Relaxed structures: Pm-3m LaB6(111) on Pm-3m MgPd(111)

4 cells of LaB6(111) on 7 of MgPd(111), with [1-10] along [2-31]; the film is strained by +0.2% and +0.2% in the plane and +0.0% along its normal. The learned potential PET-MAD placed the film on the substrate, for up to three pairs of terminations. DFT then relaxed up to 6 Å on each side of the interface, with the rest of the substrate held and the rest of the film rigid, and the same atoms of each slab alone.

The interface (120 B, 20 La, 49 Mg and 49 Pd atoms), relaxed in r2SCAN+rVV10:
238
Lattice="-2.2219 11.5452 0 -8.8875 -7.6968 0 0 0 38.4" pbc="T T F"
Mg -8.883 -5.128 7.391
Mg -6.661 -1.279 7.391
Mg -2.218 -1.28 7.391
Mg -8.883 2.569 7.391
Mg -4.44 2.569 7.391
Mg -6.661 6.417 7.391
Mg -2.218 6.417 7.391
Pd -8.885 -2.563 8.426
Pd -4.441 -2.563 8.426
Pd -6.663 1.285 8.426
Pd -2.219 1.285 8.426
Pd -8.885 5.133 8.426
Pd -4.441 5.133 8.426
Pd -2.219 8.982 8.426
Mg -8.884 -7.695 9.166
Mg -6.662 -3.847 9.166
Mg -8.884 0.002 9.166
Mg -4.44 0.002 9.166
Mg -6.662 3.85 9.166
Mg -2.218 3.85 9.166
Mg -4.44 7.699 9.166
Pd -8.885 -5.131 10.117
Pd -6.663 -1.282 10.117
Pd -2.219 -1.282 10.117
Pd -8.885 2.566 10.117
Pd -4.441 2.566 10.117
Pd -6.663 6.415 10.117
Pd -2.219 6.415 10.117
Mg -8.886 -2.566 11.045
Mg -4.442 -2.566 11.045
Mg -6.664 1.283 11.045
Mg -2.22 1.282 11.045
Mg -8.886 5.131 11.045
Mg -4.442 5.131 11.045
Mg -2.22 8.979 11.045
Pd -8.886 -7.697 11.918
Pd -6.665 -3.848 11.918
Pd -8.886 0 11.918
Pd -4.443 0 11.918
Pd -6.665 3.848 11.918
Pd -2.221 3.848 11.918
Pd -4.443 7.697 11.918
Mg -8.887 -5.131 12.815
Mg -6.666 -1.283 12.815
Mg -2.222 -1.283 12.815
Mg -8.887 2.566 12.815
Mg -4.444 2.566 12.815
Mg -6.666 6.414 12.815
Mg -2.222 6.414 12.815
Pd -8.887 -2.566 13.722
Pd -4.444 -2.566 13.722
Pd -6.666 1.283 13.722
Pd -2.222 1.283 13.722
Pd -8.887 5.131 13.722
Pd -4.444 5.131 13.722
Pd -2.222 8.98 13.722
Mg -6.673 3.868 14.547
Mg -2.201 3.856 14.511
Mg -8.869 -7.67 14.613
Mg -6.651 -3.877 14.648
Mg -8.894 -0.006 14.56
Mg -4.451 -0.022 14.625
Mg -4.46 7.697 14.618
Pd -6.684 -1.329 15.53
Pd -2.212 -1.251 15.506
Pd -4.431 2.602 15.451
Pd -8.888 -5.125 15.574
Pd -8.872 2.555 15.561
Pd -6.642 6.423 15.584
Pd -2.236 6.429 15.589
Mg -2.282 9.015 16.35
Mg -8.911 -2.54 16.431
Mg -6.518 1.16 16.405
Mg -2.456 1.218 16.509
Mg -8.799 5.092 16.526
Mg -4.399 5.177 16.55
Mg -4.41 -2.413 16.631
Pd -2.243 3.781 16.976
Pd -8.909 0.056 17.141
Pd -6.465 3.654 17.074
Pd -0.1 0.248 17.24
Pd -4.503 7.721 17.242
Pd -6.625 -3.868 17.28
Mg -6.548 -1.311 18.374
Mg -2.02 -1.157 18.39
Mg -9.492 2.455 18.375
Mg -6.575 6.555 18.372
Pd -4.314 0.342 18.679
Pd -8.698 -3.245 18.922
Pd -7.026 1.443 18.909
Pd -2.504 5.547 18.886
Pd -2.564 8.364 18.896
Pd -1.788 2.163 18.968
Mg -4.554 3.109 19.026
Pd -7.813 4.405 19.089
Mg -7.976 -5.874 19.247
Pd -4.075 -2.518 19.497
Mg -9.188 -0.548 19.555
B -2.434 3.853 20.501
B -5.246 -0.601 20.587
B -6.866 -0.026 20.643
B -5.549 1.113 20.581
B -0.781 3.306 20.621
B -1.141 5.018 20.627
B -6.385 5.227 20.697
B -3.451 9.59 20.719
B -7.992 5.823 20.758
B -6.694 6.878 20.776
B -1.798 9.11 20.773
B -2.222 10.723 20.755
La -3.813 6.645 21.184
La -6.903 -3.05 21.288
La -2.55 0.731 21.271
La -8.123 2.728 21.39
B -8.457 -7.163 21.634
B -2.63 -2.197 21.622
B -4.356 -1.591 21.638
B -5.097 2.403 21.587
B -3.754 3.581 21.559
B -5.445 4.161 21.586
B -7.125 -5.987 21.675
B -8.802 -5.408 21.668
B -3.994 -3.368 21.678
B -9.567 -1.444 21.71
B -8.169 -0.287 21.706
B -9.839 0.337 21.725
B -4.084 2.622 23.033
B -5.753 3.19 23.047
B -4.422 4.354 23.024
B -9.123 -6.405 23.09
B -7.794 -5.258 23.122
B -4.652 -2.559 23.097
B -3.309 -1.414 23.072
B -8.535 -1.247 23.124
B -10.205 -0.653 23.122
B -9.679 4.554 23.091
B -5.209 8.41 23.1
B -8.855 0.478 23.151
La -5.847 0.166 23.49
La -1.448 4.029 23.506
La -6.994 5.969 23.529
La -2.561 9.78 23.57
B -3.216 1.602 24.041
B -3.994 5.633 24.031
B -7.323 -3.986 24.077
B -5.981 -2.83 24.071
B -7.652 -2.265 24.078
B -2.879 -0.134 24.052
B -1.551 1.018 24.061
B -8.422 1.784 24.085
B -7.083 2.945 24.055
B -8.773 3.526 24.063
B -2.66 6.787 24.061
B -4.326 7.37 24.054
B -6.322 -3.797 25.503
B -7.983 -3.214 25.509
B -6.65 -2.067 25.502
B -1.885 0.054 25.491
B -3.553 0.638 25.484
B -2.219 1.789 25.486
B -7.424 1.987 25.5
B -9.095 2.564 25.502
B -7.757 3.714 25.491
B -3 5.815 25.482
B -4.663 6.396 25.482
B -3.327 7.55 25.49
La -8.101 -6.233 25.982
La -3.657 -2.385 25.982
La -9.212 -0.461 25.982
La -4.768 3.388 25.982
B -9.325 -3.468 26.46
B -6.204 -0.784 26.459
B -4.881 0.38 26.46
B -6.551 0.945 26.459
B -10.436 2.304 26.46
B -1.761 3.065 26.459
B -2.107 4.794 26.459
B -7.315 4.989 26.459
B -5.992 6.153 26.46
B -7.662 6.718 26.459
B -2.872 8.837 26.459
B -3.218 10.566 26.459
B -5.213 -0.585 27.904
B -6.879 -0.01 27.903
B -5.548 1.145 27.902
B -0.769 3.263 27.904
B -2.435 3.838 27.903
B -1.104 4.993 27.902
B -6.324 5.187 27.904
B -7.99 5.763 27.903
B -6.659 6.917 27.902
B -1.88 9.036 27.904
B -3.546 9.611 27.903
B -2.215 10.766 27.902
La -6.988 -3.032 28.318
La -2.544 0.817 28.318
La -8.099 2.741 28.318
La -3.655 6.589 28.318
B -8.429 -7.179 28.875
B -7.116 -6.043 28.877
B -8.758 -5.471 28.878
B -3.986 -3.331 28.875
B -2.672 -2.194 28.877
B -4.314 -1.623 28.878
B -9.54 -1.406 28.875
B -8.227 -0.27 28.877
B -9.869 0.302 28.878
B -5.096 2.442 28.875
B -3.783 3.578 28.877
B -5.426 4.15 28.878
B -9.079 -6.42 30.357
B -7.776 -5.292 30.361
B -4.635 -2.572 30.357
B -3.333 -1.443 30.361
B -8.557 -1.212 30.356
B -10.19 -0.648 30.357
B -8.887 0.481 30.361
B -4.114 2.636 30.356
B -5.746 3.201 30.357
B -4.443 4.329 30.361
B -9.668 4.561 30.356
B -5.224 8.409 30.356
La -5.887 0.181 30.675
La -1.443 4.03 30.675
La -6.998 5.954 30.675
La -2.554 9.802 30.675
B -7.295 -3.905 31.082
B -6.074 -2.852 31.083
B -7.6 -2.321 31.078
B -2.851 -0.057 31.082
B -1.63 0.997 31.083
B -3.156 1.527 31.078
B -8.406 1.868 31.082
B -7.185 2.921 31.083
B -8.711 3.451 31.078
B -3.962 5.716 31.082
B -2.741 6.769 31.083
B -4.267 7.3 31.078

The strained slab of Pm-3m LaB6(111) alone (120 B and 20 La atoms), relaxed in r2SCAN+rVV10:
140
Lattice="-2.2219 11.5452 0 -8.8875 -7.6968 0 0 0 24" pbc="T T F"
B -5.26 -0.49 6.881
B -6.788 0.04 6.881
B -5.565 1.098 6.874
B -0.816 3.358 6.881
B -2.345 3.889 6.881
B -1.121 4.946 6.874
B -6.371 5.283 6.881
B -7.9 5.813 6.881
B -6.676 6.871 6.874
B -1.927 9.131 6.881
B -3.456 9.661 6.881
B -2.232 10.719 6.874
La -6.987 -3.002 7.317
La -2.543 0.846 7.317
La -8.098 2.771 7.317
La -3.654 6.619 7.317
B -8.422 -7.149 7.636
B -7.104 -6.01 7.644
B -8.755 -5.439 7.644
B -3.978 -3.301 7.636
B -2.66 -2.162 7.644
B -4.311 -1.591 7.644
B -9.533 -1.376 7.636
B -8.215 -0.237 7.644
B -9.866 0.333 7.644
B -5.089 2.472 7.636
B -3.771 3.611 7.644
B -5.422 4.182 7.643
B -9.092 -6.399 9.102
B -7.764 -5.244 9.102
B -4.648 -2.55 9.102
B -3.32 -1.395 9.102
B -8.542 -1.199 9.103
B -10.203 -0.626 9.102
B -8.875 0.529 9.102
B -4.098 2.649 9.103
B -5.759 3.222 9.102
B -4.431 4.377 9.102
B -9.653 4.573 9.103
B -5.209 8.422 9.103
La -5.875 0.206 9.68
La -1.431 4.054 9.68
La -6.986 5.978 9.68
La -2.542 9.827 9.68
B -7.32 -3.961 10.078
B -5.982 -2.809 10.079
B -7.654 -2.227 10.079
B -2.876 -0.113 10.078
B -1.538 1.039 10.078
B -3.21 1.621 10.079
B -8.431 1.811 10.078
B -7.093 2.963 10.079
B -8.765 3.545 10.079
B -3.988 5.659 10.078
B -2.649 6.812 10.078
B -4.321 7.394 10.079
B -6.322 -3.774 11.52
B -7.986 -3.192 11.521
B -6.651 -2.044 11.519
B -1.879 0.075 11.52
B -3.542 0.656 11.521
B -2.207 1.805 11.519
B -7.433 1.999 11.52
B -9.097 2.581 11.521
B -7.762 3.729 11.519
B -2.99 5.847 11.52
B -4.653 6.429 11.521
B -3.318 7.577 11.519
La -8.098 -6.212 12.011
La -3.654 -2.363 12.011
La -9.209 -0.439 12.011
La -4.765 3.409 12.011
B -9.322 -3.447 12.489
B -6.201 -0.762 12.488
B -4.878 0.402 12.489
B -6.548 0.967 12.488
B -10.432 2.326 12.489
B -1.757 3.086 12.488
B -2.104 4.815 12.488
B -7.312 5.011 12.488
B -5.989 6.174 12.489
B -7.659 6.74 12.488
B -2.868 8.859 12.488
B -3.215 10.588 12.488
B -5.21 -0.564 13.933
B -6.876 0.012 13.932
B -5.545 1.166 13.931
B -0.766 3.285 13.933
B -2.432 3.86 13.932
B -1.101 5.015 13.931
B -6.321 5.209 13.933
B -7.987 5.784 13.932
B -6.656 6.939 13.931
B -1.877 9.057 13.933
B -3.543 9.633 13.932
B -2.212 10.787 13.931
La -6.985 -3.01 14.347
La -2.541 0.838 14.347
La -8.096 2.763 14.347
La -3.652 6.611 14.347
B -8.426 -7.157 14.904
B -7.113 -6.021 14.906
B -8.755 -5.449 14.907
B -3.982 -3.309 14.904
B -2.669 -2.173 14.906
B -4.311 -1.601 14.907
B -9.537 -1.385 14.904
B -8.224 -0.248 14.906
B -9.866 0.323 14.907
B -5.093 2.464 14.904
B -3.78 3.6 14.906
B -5.422 4.172 14.907
B -9.076 -6.399 16.386
B -7.773 -5.27 16.39
B -4.632 -2.55 16.386
B -3.329 -1.421 16.39
B -8.554 -1.19 16.385
B -10.187 -0.626 16.386
B -8.884 0.503 16.39
B -4.11 2.658 16.385
B -5.743 3.223 16.386
B -4.44 4.351 16.39
B -9.665 4.582 16.385
B -5.221 8.431 16.385
La -5.884 0.203 16.705
La -1.44 4.051 16.705
La -6.995 5.976 16.705
La -2.551 9.824 16.705
B -7.292 -3.883 17.111
B -6.07 -2.83 17.113
B -7.597 -2.3 17.107
B -2.848 -0.035 17.111
B -1.627 1.019 17.113
B -3.153 1.549 17.107
B -8.403 1.889 17.111
B -7.181 2.943 17.113
B -8.707 3.473 17.107
B -3.959 5.738 17.111
B -2.738 6.791 17.113
B -4.264 7.322 17.107

The interface (120 B, 20 La, 49 Mg and 49 Pd atoms), relaxed in r2SCAN+rVV10:
238
Lattice="-2.2219 11.5452 0 -8.8875 -7.6968 0 0 0 38.4" pbc="T T F"
Pd -8.885 -2.562 7.529
Pd -4.441 -2.562 7.529
Pd -6.663 1.286 7.529
Pd -2.219 1.286 7.529
Pd -8.885 5.135 7.529
Pd -4.441 5.135 7.529
Pd -2.219 8.983 7.529
Mg -8.884 -7.695 8.152
Mg -6.662 -3.846 8.152
Mg -8.884 0.002 8.152
Mg -4.441 0.002 8.152
Mg -6.662 3.851 8.152
Mg -2.219 3.851 8.152
Mg -4.441 7.699 8.152
Pd -8.884 -5.129 9.046
Pd -6.662 -1.281 9.046
Pd -2.219 -1.281 9.046
Pd -8.884 2.568 9.046
Pd -4.441 2.568 9.046
Pd -6.662 6.416 9.046
Pd -2.219 6.416 9.046
Mg -8.886 -2.566 10.033
Mg -4.443 -2.566 10.033
Mg -6.665 1.283 10.033
Mg -2.221 1.283 10.033
Mg -8.886 5.131 10.033
Mg -4.443 5.131 10.033
Mg -2.221 8.98 10.033
Pd -8.887 -7.696 10.921
Pd -6.665 -3.848 10.921
Pd -8.887 0 10.921
Pd -4.443 0.001 10.921
Pd -6.665 3.849 10.921
Pd -2.221 3.849 10.921
Pd -4.443 7.697 10.921
Mg -8.887 -5.132 11.784
Mg -6.665 -1.283 11.784
Mg -2.222 -1.283 11.784
Mg -8.887 2.565 11.784
Mg -4.443 2.565 11.784
Mg -6.665 6.413 11.784
Mg -2.222 6.413 11.784
Pd -8.887 -2.566 12.699
Pd -4.444 -2.566 12.699
Pd -6.666 1.283 12.699
Pd -2.222 1.283 12.699
Pd -8.887 5.131 12.699
Pd -4.444 5.131 12.699
Pd -2.222 8.98 12.699
Mg -6.666 -3.848 13.606
Mg -8.887 0 13.606
Mg -4.444 0 13.606
Mg 0 0 13.606
Mg -6.666 3.848 13.606
Mg -2.222 3.848 13.606
Mg -4.444 7.697 13.606
Pd -8.889 -5.132 14.434
Pd -6.636 -1.295 14.492
Pd -2.209 -1.307 14.546
Pd -8.902 2.546 14.487
Pd -4.444 2.59 14.49
Pd -6.643 6.431 14.549
Pd -2.244 6.419 14.545
Mg -8.886 -2.553 15.328
Mg -6.66 1.28 15.339
Mg -2.228 1.271 15.339
Mg -8.876 5.122 15.317
Mg -4.413 -2.572 15.514
Mg -4.448 5.155 15.519
Mg -2.238 8.958 15.517
Pd -6.642 -3.822 16.293
Pd -8.899 -0.011 16.263
Pd -4.423 -0.007 16.263
Pd -11.089 3.805 16.307
Pd -6.663 3.867 16.26
Pd -2.254 3.855 16.296
Pd -4.438 7.697 16.487
Mg -8.885 -5.141 17.032
Mg -6.653 -1.306 17.213
Mg -8.897 2.56 17.204
Mg -4.426 2.583 17.211
Mg -2.217 -1.399 17.356
Mg -6.563 6.482 17.365
Mg -2.321 6.469 17.361
Pd -8.77 5.289 17.842
Pd -9.085 -2.562 17.866
Pd -2.103 1.098 17.891
Pd -6.66 1.276 17.919
Pd -4.648 -2.629 18.607
Pd -4.294 5.006 18.597
Pd -2.183 9.18 18.593
Mg -8.773 -0.081 18.849
Mg -4.425 0.13 18.844
Mg -6.775 3.795 18.84
Mg -7.127 -3.754 18.916
Mg -2.103 3.397 18.924
Mg -10.722 4.175 18.953
Mg -4.448 7.71 19.335
B -5.434 -1.507 20.648
B -9.741 1.636 20.638
B -4.861 3.788 20.642
B -8.17 -5.74 20.703
B -8.713 -4.157 20.7
B -3.821 -2.056 20.671
B -0.926 2.278 20.707
B -5.194 5.46 20.664
B -2.132 8.206 20.665
B -4.178 -0.458 20.96
B -9.456 0.025 20.955
B -6.4 4.354 20.952
La -6.673 1.3 21.249
La -5.427 -4.604 21.298
La -1.325 -0.672 21.287
La -2.192 5.331 21.296
B -6.827 -1.732 21.545
B -3.972 2.696 21.546
B -9.235 2.955 21.535
B -8.186 -2.841 21.585
B -2.329 2.075 21.593
B -7.859 4.057 21.65
B -9.518 4.685 21.586
B -4.767 6.748 21.639
B -3.459 7.934 21.642
B -5.142 8.475 21.643
B -8.472 -1.094 21.652
B -3.701 0.955 21.651
B -7.126 -2.698 23.024
B -2.991 2.918 23.022
B -9.922 3.685 23.018
B -8.775 -2.09 23.085
B -7.425 -0.962 23.059
B -2.696 1.184 23.089
B -4.345 1.788 23.061
B -8.268 3.079 23.055
B -8.569 4.81 23.082
B -3.773 6.962 23.084
B -5.45 7.497 23.085
B -4.147 8.685 23.082
La -8.902 -5.122 23.505
La -4.49 -1.313 23.562
La -10.033 0.708 23.562
La -5.513 4.493 23.554
B -6.24 -3.719 24.012
B -1.811 0.154 24.047
B -6.997 0.328 24.029
B -5.679 1.51 24.027
B -7.366 2.061 24.027
B -2.553 4.194 24.014
B -1.219 5.35 24.049
B -2.888 5.931 24.043
B -8.124 6.09 24.049
B -6.787 7.242 24.043
B -3.699 9.967 24.042
B -2.36 11.123 24.01
B -6.575 -4.664 25.466
B -5.242 -3.517 25.466
B -2.126 -0.814 25.477
B -0.786 0.335 25.464
B -6.012 0.529 25.464
B -7.681 1.104 25.465
B -6.35 2.259 25.463
B -1.571 4.37 25.465
B -3.234 4.95 25.466
B -1.9 6.103 25.476
B -7.129 6.297 25.475
B -2.679 10.153 25.464
La -7.792 -1.911 25.958
La -3.348 1.937 25.958
La -8.903 3.861 25.958
La -4.459 7.71 25.958
B -7.905 -4.919 26.436
B -4.784 -2.234 26.435
B -3.461 -1.07 26.436
B -5.131 -0.505 26.435
B -9.016 0.854 26.436
B -0.341 1.614 26.435
B -0.687 3.343 26.435
B -5.895 3.538 26.435
B -4.572 4.702 26.436
B -6.242 5.267 26.435
B -1.451 7.387 26.435
B -1.798 9.116 26.435
B -8.237 -5.884 27.88
B -8.572 -4.154 27.878
B -3.793 -2.036 27.88
B -5.459 -1.461 27.879
B -4.128 -0.306 27.878
B -9.348 -0.112 27.88
B -9.683 1.618 27.878
B -1.015 2.388 27.879
B -4.904 3.737 27.88
B -6.57 4.312 27.879
B -5.239 5.467 27.878
B -2.126 8.161 27.879
La -5.568 -4.482 28.294
La -1.124 -0.634 28.294
La -6.679 1.29 28.294
La -2.235 5.139 28.294
B -8.12 -2.857 28.851
B -6.807 -1.721 28.853
B -8.449 -1.149 28.854
B -3.676 0.991 28.851
B -2.363 2.128 28.853
B -4.005 2.699 28.854
B -9.231 2.916 28.851
B -7.918 4.052 28.853
B -9.56 4.624 28.854
B -4.787 6.764 28.851
B -3.474 7.9 28.853
B -5.116 8.472 28.854
B -7.137 -2.663 30.332
B -8.77 -2.098 30.333
B -7.467 -0.969 30.337
B -2.694 1.186 30.332
B -4.326 1.75 30.333
B -3.023 2.879 30.337
B -8.248 3.11 30.332
B -9.881 3.674 30.333
B -8.578 4.803 30.337
B -3.804 6.958 30.332
B -5.437 7.523 30.333
B -4.134 8.652 30.337
La -8.911 -5.118 30.652
La -4.467 -1.269 30.652
La -10.022 0.655 30.652
La -5.578 4.503 30.652
B -6.18 -3.772 31.054
B -1.736 0.077 31.054
B -6.986 0.417 31.058
B -5.765 1.47 31.059
B -7.291 2.001 31.054
B -2.542 4.266 31.058
B -1.321 5.319 31.059
B -2.847 5.849 31.054
B -8.097 6.19 31.058
B -6.875 7.243 31.059
B -3.653 10.038 31.058
B -2.432 11.091 31.059
